Relaxed crystal structures

MnFeSn4 (P4/nbm), relaxed in r2SCAN:
{"group": "P4/nbm", "origin": 2, "cell": {"a": 6.665, "c": 5.419}, "sites": [["Fe", "2a", 0.25, 0.25, 0], ["Mn", "2b", 0.25, 0.25, 0.5], ["Sn", "8m", 0.0888, 0.9112, 0.2414]]}

Hf4FeSi (P4/mcc), relaxed in r2SCAN:
{"group": "P4/mcc", "cell": {"a": 6.538, "c": 5.181}, "sites": [["Fe", "2a", 0, 0, 0.25], ["Si", "2c", 0.5, 0.5, 0.25], ["Hf", "8m", 0.1567, 0.6637, 0]]}

WMn4Fe (Cmmm), relaxed in r2SCAN:
{"group": "Cmmm", "cell": {"a": 4.155, "b": 12.46, "c": 3.143}, "sites": [["Mn", "4i", 0, 0.3332, 0], ["Mn", "4j", 0, 0.1637, 0.5], ["Fe", "2a", 0, 0, 0], ["W", "2c", 0.5, 0, 0.5]]}

TiFeSb4 (P4/nbm), relaxed in r2SCAN:
{"group": "P4/nbm", "origin": 2, "cell": {"a": 6.683, "c": 5.742}, "sites": [["Fe", "2a", 0.25, 0.25, 0], ["Ti", "2b", 0.25, 0.25, 0.5], ["Sb", "8m", 0.0956, 0.9044, 0.2565]]}

NbFeSn4 (P4/nbm), relaxed in r2SCAN:
{"group": "P4/nbm", "origin": 2, "cell": {"a": 6.799, "c": 5.49}, "sites": [["Fe", "2a", 0.25, 0.25, 0], ["Nb", "2b", 0.25, 0.25, 0.5], ["Sn", "8m", 0.0875, 0.9125, 0.2436]]}

FeCoGe4 (P4/nbm), relaxed in r2SCAN:
{"group": "P4/nbm", "origin": 2, "cell": {"a": 5.793, "c": 5.081}, "sites": [["Fe", "2a", 0.25, 0.25, 0], ["Co", "2b", 0.25, 0.25, 0.5], ["Ge", "8m", 0.0926, 0.9074, 0.2603]]}

Ta4WFe (P4/mmm), relaxed in r2SCAN:
{"group": "P4/mmm", "cell": {"a": 3.183, "c": 9.754}, "sites": [["Fe", "1a", 0, 0, 0], ["Ta", "2h", 0.5, 0.5, 0.1527], ["Ta", "2g", 0, 0, 0.3351], ["W", "1d", 0.5, 0.5, 0.5]]}

Ta4MnFe (P4/mmm), relaxed in r2SCAN:
{"group": "P4/mmm", "cell": {"a": 3.092, "c": 9.792}, "sites": [["Fe", "1a", 0, 0, 0], ["Ta", "2h", 0.5, 0.5, 0.1562], ["Ta", "2g", 0, 0, 0.346], ["Mn", "1d", 0.5, 0.5, 0.5]]}

WMo4Fe (P4/mmm), relaxed in r2SCAN:
{"group": "P4/mmm", "cell": {"a": 3.138, "c": 9.203}, "sites": [["Fe", "1a", 0, 0, 0], ["Mo", "2h", 0.5, 0.5, 0.16], ["Mo", "2g", 0, 0, 0.3276], ["W", "1d", 0.5, 0.5, 0.5]]}

Ta4MnFe (P4/nmm), relaxed in r2SCAN:
{"group": "P4/nmm", "origin": 2, "cell": {"a": 3.165, "c": 19.261}, "sites": [["Mn", "2c", 0.25, 0.25, 0.0398], ["Ta", "2c", 0.25, 0.25, 0.8829], ["Ta", "2c", 0.25, 0.25, 0.2086], ["Fe", "2c", 0.25, 0.25, 0.7137], ["Ta", "2c", 0.25, 0.25, 0.3649], ["Ta", "2c", 0.25, 0.25, 0.5441]]}

Ta4WFe (P-3m1), relaxed in r2SCAN:
{"group": "P-3m1", "cell": {"a": 4.486, "c": 5.689}, "sites": [["Fe", "1a", 0, 0, 0], ["W", "1b", 0, 0, 0.5], ["Ta", "2d", "1/3", "2/3", 0.1547], ["Ta", "2d", "1/3", "2/3", 0.6601]]}

TaFeSn4 (P4/nbm), relaxed in r2SCAN:
{"group": "P4/nbm", "origin": 2, "cell": {"a": 6.826, "c": 5.441}, "sites": [["Fe", "2a", 0.25, 0.25, 0], ["Ta", "2b", 0.25, 0.25, 0.5], ["Sn", "8m", 0.089, 0.911, 0.2477]]}
